Relaxed structures from a DFT study of F on O's site in amorphous In-Ga-Zn oxide (In:Ga:Zn = 2:3:1)

They can include metastable forms and reference structures, such as a clean host or a free molecule. Learned potentials proposed many of the starting structures, and made any amorphous part.

A periodic cell (FGa36In24O101Zn12, charge +1), relaxed in r2SCAN:
174
Lattice="12.9451 0 0 0 12.9451 0 0 0 12.9451" pbc="T T T"
Ga 3.473 9.188 0.059
O 0.722 1.24 0.193
In 0.01 3.333 0.162
In 3.014 5.686 0.233
O 10.237 9.266 0.256
O 5.683 0.062 0.567
O 7.112 3.433 0.635
O 0.657 11.416 0.592
In 7.745 0.252 0.675
O 6.519 6.461 0.921
O 9.283 1.751 0.998
Zn 5.322 3.282 1.017
O 1.727 4.15 1.015
O 7.027 9.285 1.403
F 1.927 7.118 1.513
O 12.863 9.031 1.496
In 2.143 0.73 1.555
O 3.944 2.154 1.699
O 4.257 4.803 1.686
O 12.384 6.128 1.692
In 8.189 7.566 1.699
In 11.12 1.101 1.76
O 8.944 5.3 1.913
Ga 11.013 9.163 1.889
O 3.094 9.49 1.905
O 11.934 3.017 2.034
Ga 8.095 2.794 2.097
O 8.443 11.827 2.077
Ga 12.9 11.302 2.306
Ga 2.847 3.605 2.43
O 7.099 1.337 2.524
In 10.886 4.871 2.531
O 11.131 10.876 2.513
In 5.226 0.554 2.605
Ga 1.461 8.726 2.573
Zn 5.574 5.946 2.704
Ga 7.208 10.589 2.662
O 12.858 0.152 2.772
O 9.9 8.081 2.819
O 3.234 12.546 2.928
Ga 3.824 10.745 3.059
O 5.572 11.337 3.109
Zn 0.729 5.873 3.157
O 1.889 2.124 3.283
O 6.514 4.232 3.521
O 1.042 10.375 3.458
O 9.073 3.382 3.58
Zn 0.166 2.998 3.732
O 7.304 6.806 3.659
O 10.485 0.789 3.779
O 2.236 4.789 3.755
Ga 8.223 5.158 3.769
In 9.694 11.789 3.798
O 1.089 7.622 3.993
O 12.295 4.732 4.099
O 8.338 10.24 4.148
O 4.576 6.554 4.306
O 4.891 1.644 4.485
O 9.85 5.901 4.547
Ga 9.827 7.774 4.641
Ga 12.385 0.183 4.664
In 2.841 0.914 4.846
Ga 5.615 3.356 4.836
O 3.371 10.252 4.811
In 9.304 1.927 5.137
Ga 3.263 5.545 5.073
O 11.352 8.706 5.188
Ga 1.61 10.786 5.166
O 12.595 1.895 5.266
O 11.329 11.728 5.253
O 1.195 12.55 5.304
O 7.949 0.338 5.354
O 5.97 9.182 5.386
Ga 0.159 8.046 5.506
In 6.106 7.128 5.576
O 4.276 4.15 5.821
Ga 7.655 9.881 5.815
O 8.519 8.112 5.939
In 11.32 5.015 5.971
Ga 4.817 10.594 5.986
O 4.166 12.528 6.078
O 6.768 2.816 6.211
In 5.972 0.758 6.278
O 10.022 3.424 6.329
O 0.863 9.599 6.393
O 6.546 11.373 6.427
O 2.446 6.286 6.546
O 12.645 6.651 6.549
O 7.368 5.58 6.615
O 2.359 1.977 6.694
In 11.361 10.25 6.675
Ga 0.524 2.336 6.836
O 0.114 4.103 6.969
O 9.087 10.697 6.998
Ga 8.42 12.499 7.007
O 9.825 0.755 7.211
Ga 8.561 6.805 7.354
O 10.22 6.093 7.539
Zn 3.664 3.352 7.569
Ga 6.768 4.089 7.583
Ga 0.999 5.613 7.575
O 5.36 7.279 7.613
Zn 3.157 0.379 7.748
O 4.44 10.16 7.813
O 4.782 1.557 7.96
Zn 3.688 6.505 8.054
O 12.828 1.377 8.247
In 9.897 2.73 8.237
O 7.153 0.083 8.309
O 11.082 8.838 8.284
In 2.387 9.78 8.312
O 2.171 11.833 8.322
Zn 5.778 11.49 8.358
O 5.188 4.449 8.54
O 11.889 11.393 8.467
O 2.405 4.76 8.721
Ga 11.409 6.978 8.654
O 7.974 7.9 8.677
O 7.956 3.339 8.826
Zn 0.527 12.555 8.807
Zn 10.59 12.798 8.801
In 8.958 9.698 8.985
O 0.215 6.472 9.095
In 5.944 8.497 9.154
O 11.271 3.951 9.349
O 3.08 7.971 9.255
O 6.952 10.376 9.416
O 0.689 9.4 9.499
Ga 11.913 9.962 9.73
Ga 4.88 1.424 9.814
O 10.325 1.423 9.844
O 3.086 1.64 9.947
O 9.458 11.638 9.923
In 12.319 2.25 10.086
O 10.519 6.604 10.314
In 7.538 12.371 10.343
Ga 5.222 4.477 10.39
Ga 2.051 4.512 10.502
In 1.372 7.7 10.469
O 5.362 12.698 10.513
Ga 7.739 2.822 10.609
O 10.229 9.326 10.625
O 0.488 0.305 10.704
O 5.868 2.745 10.71
Ga 10.614 4.815 10.818
O 1.126 3.069 11.127
O 6.288 8.473 11.246
O 6.37 5.567 11.285
Ga 1.993 1.275 11.358
O 8.99 3.993 11.37
O 3.68 4.642 11.362
O 8.03 1.186 11.453
O 12.199 10.806 11.469
O 1.39 5.964 11.746
Ga 10.337 7.858 11.765
Zn 9.915 1.514 11.892
O 11.548 2.364 12.009
O 12.344 7.947 11.972
In 9.991 10.993 12.047
O 1.885 9.084 12.106
O 7.892 11.433 12.248
Ga 4.6 12.318 12.222
O 11.694 4.968 12.32
Ga 5.805 7.056 12.254
Ga 12.743 12.585 12.31
O 3.006 0.213 12.514
Zn 6.618 9.935 12.519
O 4.663 10.494 12.523
O 9.007 6.992 12.699
O 4.066 7.444 12.725
Ga 0.23 9.664 12.655
In 7.999 5.162 12.812
Ga 12.73 6.37 12.857
O 10.953 12.757 12.899

A periodic cell (FGa36In24O101Zn12, charge +1), relaxed in HSE06:
174
Lattice="12.9451 0 0 0 12.9451 0 0 0 12.9451" pbc="T T T"
Ga 3.465 9.183 0.045
O 0.758 1.246 0.195
In 0.002 3.323 0.159
In 2.997 5.687 0.219
O 10.239 9.272 0.242
O 5.682 0.034 0.588
O 0.645 11.412 0.576
In 7.736 0.234 0.679
O 7.127 3.458 0.662
O 6.538 6.455 0.947
O 9.273 1.724 0.994
Zn 5.333 3.314 1.042
O 1.721 4.147 1.001
O 7.048 9.281 1.429
In 2.203 0.768 1.53
F 1.941 7.119 1.517
O 12.867 9.02 1.472
O 3.956 2.17 1.706
O 4.244 4.823 1.677
O 12.393 6.111 1.667
In 8.196 7.562 1.714
In 11.095 1.097 1.773
O 8.97 5.29 1.92
Ga 11.024 9.143 1.865
O 3.091 9.5 1.886
O 11.913 3.007 2.019
Ga 8.106 2.775 2.094
O 8.443 11.825 2.082
Ga 12.904 11.313 2.285
Ga 2.841 3.624 2.42
O 7.091 1.335 2.502
In 10.904 4.874 2.509
O 11.15 10.846 2.501
In 5.234 0.558 2.619
Ga 1.459 8.733 2.554
Zn 5.575 5.946 2.727
Ga 7.21 10.595 2.676
O 12.812 0.15 2.772
O 9.907 8.085 2.818
O 3.244 12.563 2.905
Ga 3.821 10.758 3.031
O 5.57 11.338 3.102
Zn 0.726 5.884 3.162
O 1.889 2.133 3.263
O 1.048 10.385 3.427
O 6.501 4.248 3.549
O 9.045 3.364 3.588
Zn 0.148 2.976 3.716
O 2.248 4.807 3.748
O 7.327 6.801 3.667
O 10.44 0.769 3.781
Ga 8.232 5.147 3.758
In 9.736 11.751 3.765
O 1.066 7.644 3.974
O 12.287 4.721 4.077
O 8.345 10.263 4.156
O 4.599 6.544 4.35
O 4.881 1.667 4.476
O 9.85 5.895 4.556
Ga 9.829 7.763 4.639
Ga 12.4 0.166 4.664
In 2.839 0.934 4.82
O 3.375 10.268 4.776
Ga 5.595 3.374 4.856
In 9.292 1.913 5.14
Ga 3.264 5.54 5.083
Ga 1.613 10.778 5.136
O 11.338 8.705 5.206
O 11.341 11.716 5.242
O 12.6 1.875 5.259
O 1.216 12.544 5.275
O 7.875 0.403 5.402
O 5.977 9.176 5.369
Ga 0.15 8.054 5.499
In 6.131 7.138 5.588
O 4.241 4.138 5.833
Ga 7.657 9.879 5.81
O 8.519 8.112 5.939
Ga 4.819 10.598 5.95
In 11.331 5.003 5.958
O 4.183 12.55 6.033
O 6.715 2.845 6.249
In 5.941 0.8 6.306
O 10.05 3.395 6.322
O 0.855 9.612 6.367
O 6.557 11.349 6.423
O 12.667 6.629 6.502
O 7.361 5.601 6.65
O 2.456 6.289 6.554
O 2.345 1.958 6.673
In 11.36 10.255 6.673
Ga 0.52 2.332 6.83
O 0.118 4.099 6.949
O 9.086 10.703 7
Ga 8.371 12.494 7.002
O 9.784 0.74 7.215
Ga 8.592 6.801 7.343
O 10.247 6.096 7.52
Zn 3.641 3.358 7.597
Ga 6.763 4.107 7.613
Ga 0.998 5.608 7.568
Zn 3.156 0.334 7.669
O 5.406 7.326 7.657
O 4.371 10.212 7.74
O 4.736 1.532 7.993
Zn 3.688 6.611 8.023
In 9.899 2.719 8.228
O 7.115 0.042 8.325
O 12.826 1.398 8.256
O 11.087 8.847 8.28
In 2.382 9.816 8.333
Zn 5.785 11.413 8.336
O 2.16 11.86 8.369
O 11.876 11.396 8.463
O 5.194 4.457 8.566
O 2.376 4.732 8.715
Ga 11.4 6.986 8.66
O 8.07 7.878 8.706
O 7.972 3.338 8.824
Zn 0.506 12.573 8.823
Zn 10.559 12.792 8.794
In 8.984 9.717 8.972
O 0.205 6.491 9.066
O 3.039 7.999 9.245
In 6.084 8.403 9.236
O 11.251 3.939 9.354
O 6.961 10.329 9.415
O 0.683 9.407 9.5
Ga 11.914 9.97 9.727
Ga 4.868 1.422 9.844
O 10.332 1.425 9.834
O 9.437 11.637 9.931
O 3.122 1.79 10.073
In 12.309 2.257 10.092
O 10.519 6.602 10.315
In 7.518 12.362 10.347
Ga 5.224 4.466 10.41
In 1.356 7.696 10.449
Ga 2.066 4.473 10.494
O 5.357 12.703 10.542
Ga 7.755 2.817 10.604
O 10.233 9.331 10.617
O 0.494 0.318 10.719
O 5.892 2.747 10.704
Ga 10.605 4.816 10.813
O 1.086 3.085 11.135
O 6.363 5.566 11.309
O 6.33 8.443 11.3
O 8.035 1.177 11.44
Ga 1.986 1.289 11.389
O 8.982 4.004 11.37
O 3.678 4.662 11.363
O 12.194 10.809 11.462
O 1.387 5.971 11.729
Ga 10.333 7.863 11.761
Zn 9.92 1.488 11.888
O 11.557 2.325 12.02
O 12.333 7.939 11.967
In 9.994 10.993 12.039
O 1.879 9.075 12.092
O 7.899 11.434 12.246
Ga 4.601 12.304 12.236
O 11.697 4.949 12.304
Ga 5.801 7.036 12.296
Ga 12.743 12.594 12.314
O 3.01 0.194 12.517
O 4.666 10.478 12.515
Ga 0.228 9.663 12.637
Zn 6.625 9.935 12.553
O 9.027 6.985 12.721
O 4.067 7.439 12.736
In 8.011 5.166 12.821
Ga 12.73 6.355 12.83
O 10.957 12.742 12.91

A periodic cell (FGa36In24O101Zn12, charge -1), relaxed in r2SCAN:
174
Lattice="12.9451 0 0 0 12.9451 0 0 0 12.9451" pbc="T T T"
Ga 3.473 9.281 0.026
In 0.01 3.369 0.147
O 0.412 1.243 0.309
O 10.382 9.155 0.335
O 5.712 0.161 0.449
Zn 4.916 3.516 0.391
Ga 12.851 6.656 0.416
In 2.477 6.005 0.511
O 6.866 3.49 0.573
O 0.686 11.475 0.56
In 7.793 0.28 0.667
O 6.443 6.487 0.944
O 9.255 1.857 0.961
O 1.673 4.031 1.052
In 2.067 0.842 1.458
O 3.888 2.222 1.549
O 0.152 9.082 1.462
O 6.936 9.34 1.456
O 4.079 4.924 1.569
In 8.109 7.61 1.702
In 11.056 1.135 1.814
O 3.12 9.706 1.835
O 8.857 5.275 1.873
O 11.713 6.931 1.927
Ga 7.89 2.898 2.036
O 11.845 3.063 1.991
Ga 11.156 8.782 1.974
O 8.532 11.799 2.014
In 10.889 5.005 2.252
F 2.592 7.234 2.344
Ga 12.902 11.235 2.255
In 5.183 0.723 2.448
Ga 2.864 3.644 2.413
O 7.135 1.306 2.52
O 11.222 10.595 2.545
Zn 5.466 5.904 2.642
Ga 1.602 8.818 2.646
Ga 7.193 10.683 2.669
O 12.732 0.08 2.786
O 3.205 12.671 2.841
O 9.6 8.369 2.941
Ga 3.825 10.897 3.042
O 5.57 11.499 3.058
O 1.855 2.151 3.238
O 6.475 4.24 3.428
O 8.954 3.377 3.544
O 1.113 10.471 3.461
Zn 0.11 3.016 3.626
Zn 0.764 5.984 3.64
Ga 8.215 5.163 3.734
O 7.302 6.807 3.685
In 9.821 11.626 3.712
O 10.395 0.731 3.798
O 2.252 4.753 3.844
O 12.249 4.783 3.926
O 0.884 7.815 4.036
O 8.219 10.415 4.231
O 4.63 6.528 4.338
O 4.875 1.685 4.404
O 9.799 5.938 4.557
Ga 12.342 0.174 4.663
Ga 9.659 7.794 4.665
In 2.803 0.929 4.768
Ga 5.656 3.362 4.787
O 3.346 10.292 4.772
In 9.172 1.951 5.065
Ga 3.349 5.508 5.112
O 12.587 1.915 5.183
Ga 1.579 10.824 5.197
O 11.175 8.721 5.315
O 11.325 11.697 5.276
O 1.155 12.589 5.327
O 5.918 9.226 5.425
O 7.917 0.34 5.456
In 6.162 7.161 5.572
Ga 0.001 8.155 5.578
O 4.363 4.132 5.836
In 11.287 5.029 5.873
Ga 7.574 9.969 5.877
O 8.389 8.136 6.017
Ga 4.733 10.614 6.011
O 4.071 12.549 5.998
In 5.925 0.704 6.118
O 6.865 2.804 6.103
O 10.085 3.37 6.259
O 12.72 6.545 6.326
O 0.798 9.656 6.428
O 6.433 11.438 6.491
O 2.376 1.993 6.622
O 7.405 5.556 6.619
O 2.481 6.245 6.555
Ga 0.547 2.335 6.738
In 11.227 10.277 6.756
O 0.094 4.084 6.919
O 9.005 10.712 7.08
Ga 8.411 12.561 7.109
O 9.867 0.725 7.306
Ga 8.558 6.778 7.396
Zn 3.708 3.344 7.547
Ga 6.869 4.015 7.534
Ga 0.997 5.583 7.523
O 10.239 6.092 7.533
O 5.388 7.269 7.63
Zn 3.124 0.398 7.708
O 4.879 1.542 7.795
O 4.36 10.21 7.817
Zn 3.685 6.532 8.061
O 12.867 1.392 8.175
In 10.053 2.74 8.198
O 2.114 11.84 8.297
O 11.021 8.774 8.356
In 2.341 9.786 8.367
Zn 5.76 11.444 8.431
O 7.18 0.045 8.453
O 5.317 4.364 8.522
O 11.841 11.354 8.521
O 2.527 4.634 8.672
Zn 0.454 12.538 8.744
O 8.096 3.281 8.761
Ga 11.342 6.853 8.804
O 8.012 7.779 8.808
Zn 10.541 12.759 8.922
O 0.206 6.486 8.97
In 8.957 9.615 9.068
O 3.062 7.977 9.231
In 5.972 8.382 9.243
O 11.323 4.025 9.374
O 6.945 10.28 9.437
O 0.646 9.345 9.525
Ga 5.05 1.344 9.622
O 3.198 1.456 9.682
Ga 11.876 9.898 9.786
O 10.457 1.439 9.886
In 12.431 2.324 9.995
O 9.481 11.545 10.007
Ga 5.364 4.323 10.357
In 7.564 12.284 10.415
Ga 7.918 2.718 10.543
Ga 2.378 4.34 10.502
O 10.628 6.442 10.499
In 1.349 7.613 10.477
O 5.365 12.635 10.451
O 6.063 2.591 10.559
O 0.471 0.334 10.679
O 10.227 9.232 10.716
Ga 2.096 1.221 11.094
O 1.264 2.947 11.074
Ga 10.761 4.634 11.1
O 6.279 5.599 11.274
O 6.168 8.43 11.326
O 8.963 4.009 11.389
O 1.842 5.832 11.379
O 8.167 1.109 11.45
O 3.944 4 11.471
O 12.173 10.825 11.49
O 11.446 2.862 11.81
Zn 10.055 1.524 11.925
Ga 10.412 7.763 11.877
O 12.447 7.942 11.976
O 1.942 9.188 11.989
In 10.004 10.891 12.173
Ga 4.587 12.382 12.168
Ga 5.612 7.007 12.317
O 7.901 11.364 12.3
Ga 12.73 12.599 12.305
O 2.962 0.298 12.426
O 4.666 10.573 12.463
Ga 0.293 9.679 12.614
Zn 6.571 9.912 12.554
O 8.919 7.021 12.711
In 7.897 5.182 12.777
O 11.694 5.185 12.82
O 3.929 7.485 12.816
O 10.912 12.825 12.853

A periodic cell (FGa36In24O101Zn12, charge -1), relaxed in HSE06:
174
Lattice="12.9451 0 0 0 12.9451 0 0 0 12.9451" pbc="T T T"
Ga 3.46 9.283 0
In 0.026 3.336 0.141
O 0.483 1.236 0.292
O 10.351 9.178 0.324
Zn 4.899 3.544 0.405
Ga 12.858 6.687 0.401
O 5.704 0.132 0.469
In 2.44 6.039 0.518
O 0.661 11.459 0.544
O 6.854 3.514 0.584
In 7.776 0.28 0.671
O 9.231 1.848 0.957
O 6.46 6.479 0.976
O 1.654 4.048 1.064
In 2.127 0.894 1.441
O 0.141 9.069 1.428
O 6.951 9.345 1.487
O 3.891 2.25 1.57
O 4.053 4.95 1.575
In 8.113 7.622 1.715
In 10.991 1.125 1.843
O 11.662 6.943 1.849
O 3.099 9.737 1.79
O 8.893 5.178 1.868
Ga 11.148 8.78 1.946
Ga 7.894 2.906 2.034
O 11.83 3.022 1.953
O 8.519 11.813 2.025
In 10.942 5 2.151
Ga 12.893 11.238 2.237
Ga 2.838 3.683 2.426
F 2.662 7.282 2.355
In 5.183 0.731 2.455
O 7.116 1.319 2.49
O 11.226 10.575 2.549
Ga 1.592 8.802 2.605
Zn 5.466 5.888 2.663
Ga 7.185 10.7 2.686
O 12.664 0.069 2.776
O 3.208 12.691 2.821
O 9.613 8.357 2.949
Ga 3.808 10.908 3.004
O 5.556 11.499 3.048
O 1.853 2.163 3.235
O 1.115 10.468 3.417
O 6.475 4.256 3.451
Zn 0.072 2.976 3.597
O 8.908 3.333 3.584
Ga 8.252 5.138 3.724
O 7.355 6.796 3.672
In 9.832 11.607 3.697
O 10.348 0.712 3.815
O 12.199 4.739 3.884
O 2.28 4.767 3.899
Zn 0.74 5.947 3.977
O 0.842 7.837 3.989
O 8.225 10.428 4.233
O 4.885 1.686 4.401
O 4.689 6.516 4.397
O 9.779 5.929 4.609
Ga 12.343 0.152 4.656
Ga 9.658 7.778 4.667
O 3.34 10.305 4.73
In 2.799 0.935 4.754
Ga 5.681 3.347 4.798
In 9.158 1.934 5.099
Ga 3.417 5.477 5.144
O 12.578 1.888 5.174
Ga 1.572 10.811 5.151
O 11.321 11.682 5.268
O 1.159 12.574 5.283
O 11.159 8.69 5.37
O 5.918 9.23 5.391
O 7.874 0.356 5.486
In 6.249 7.184 5.553
Ga 12.94 8.166 5.557
O 4.386 4.089 5.857
In 11.29 4.995 5.854
Ga 7.562 9.98 5.866
O 8.377 8.13 6.021
Ga 4.72 10.629 5.967
O 4.068 12.568 5.964
In 5.898 0.712 6.135
O 6.861 2.805 6.134
O 12.874 6.448 6.104
O 10.088 3.348 6.28
O 0.777 9.67 6.396
O 6.423 11.422 6.484
O 2.353 1.974 6.595
O 2.548 6.207 6.597
Ga 0.534 2.325 6.729
O 7.409 5.567 6.664
In 11.237 10.284 6.755
O 0.074 4.072 6.885
O 9 10.708 7.074
Ga 8.377 12.549 7.113
O 9.821 0.723 7.321
Ga 8.616 6.758 7.378
Ga 1.04 5.51 7.539
O 10.316 6.121 7.49
Zn 3.683 3.353 7.574
Ga 6.855 4.015 7.556
Zn 3.118 0.407 7.69
O 5.528 7.389 7.671
O 4.268 10.276 7.738
O 4.866 1.521 7.816
Zn 3.728 6.942 7.874
O 12.838 1.42 8.179
In 10.045 2.737 8.215
O 2.074 11.9 8.328
O 11.029 8.79 8.361
In 2.304 9.88 8.4
Zn 5.766 11.331 8.417
O 5.311 4.366 8.539
O 11.819 11.361 8.516
O 7.154 12.926 8.465
O 2.356 4.444 8.658
O 8.097 3.286 8.777
Ga 11.335 6.866 8.829
Zn 0.409 12.574 8.764
O 0.205 6.534 8.874
O 8.183 7.724 8.854
Zn 10.516 12.767 8.922
In 9.002 9.637 9.042
O 3.001 8.072 9.205
O 11.311 4.024 9.389
In 6.209 8.239 9.379
O 6.978 10.213 9.433
O 0.624 9.367 9.533
Ga 5.039 1.326 9.642
O 3.2 1.448 9.719
Ga 11.865 9.917 9.793
O 10.469 1.448 9.885
In 12.432 2.341 10
O 9.47 11.549 10.013
Ga 5.35 4.322 10.365
In 1.331 7.619 10.442
In 7.555 12.281 10.419
Ga 2.352 4.327 10.493
O 10.642 6.438 10.515
O 5.378 12.628 10.473
O 6.057 2.592 10.557
Ga 7.907 2.725 10.554
O 0.455 0.345 10.691
O 10.221 9.24 10.713
Ga 2.083 1.214 11.113
O 1.248 2.939 11.103
Ga 10.76 4.624 11.116
O 6.264 5.609 11.28
O 1.859 5.854 11.329
O 8.165 1.11 11.439
O 8.955 4.017 11.4
O 6.253 8.393 11.415
O 3.926 4.008 11.458
O 12.153 10.84 11.487
O 11.446 2.858 11.815
Zn 10.055 1.518 11.922
Ga 10.405 7.778 11.882
O 12.429 7.954 11.955
O 1.933 9.189 11.963
In 10.005 10.904 12.16
Ga 4.591 12.367 12.172
O 7.911 11.378 12.299
Ga 12.729 12.613 12.32
O 2.978 0.292 12.428
Ga 5.604 6.986 12.37
O 4.673 10.554 12.435
Ga 0.289 9.686 12.592
Zn 6.58 9.931 12.599
In 7.901 5.182 12.791
O 11.728 5.164 12.823
O 8.945 7 12.755
O 3.924 7.489 12.803
O 10.916 12.836 12.868
